Relaxed structures: V3As2Se3

Shear strain was applied to V3As2Se3 between [0001] and [1-100]. The strain is the decrease of the right angle between them, in hundredths of a radian. Indices refer to the conventional cell of the ordered crystal (P-62m). Only the atoms relaxed in the strained cells.

V3As2Se3 (P-62m), +1.5% shear strain between [0001] and [1-100], spin-polarized, not the ground state, relaxed in PBEsol:
{"group": "C2", "cell": {"a": 12.144, "b": 7.011, "c": 3.2, "beta": 90.86}, "sites": [["As", "4c", 0.1667, 0.4999, 0], ["Se", "2b", 0, 0.2591, 0.5], ["Se", "4c", 0.1295, 0.8705, 0.4856], ["V", "2b", 0, 0.6035, 0.5], ["V", "4c", 0.1983, 0.1983, 0.4991]]}

V3As2Se3 (P-62m), +3% shear strain between [0001] and [1-100], spin-polarized, not the ground state, relaxed in PBEsol:
{"group": "C2", "cell": {"a": 12.145, "b": 7.011, "c": 3.2, "beta": 91.72}, "sites": [["As", "4c", 0.1668, 0.4998, 0.9999], ["Se", "2b", 0, 0.259, 0.5], ["Se", "4c", 0.1293, 0.8706, 0.4713], ["V", "2b", 0, 0.6036, 0.5], ["V", "4c", 0.1983, 0.1983, 0.4981]]}

V3As2Se3 (P-62m), +4.5% shear strain between [0001] and [1-100], spin-polarized, not the ground state, relaxed in PBEsol:
{"group": "C2", "cell": {"a": 12.146, "b": 7.011, "c": 3.201, "beta": 92.58}, "sites": [["As", "4c", 0.167, 0.4996, 0.9997], ["Se", "2b", 0, 0.259, 0.5], ["Se", "4c", 0.129, 0.8707, 0.4577], ["V", "2b", 0, 0.6039, 0.5], ["V", "4c", 0.1983, 0.1983, 0.4969]]}
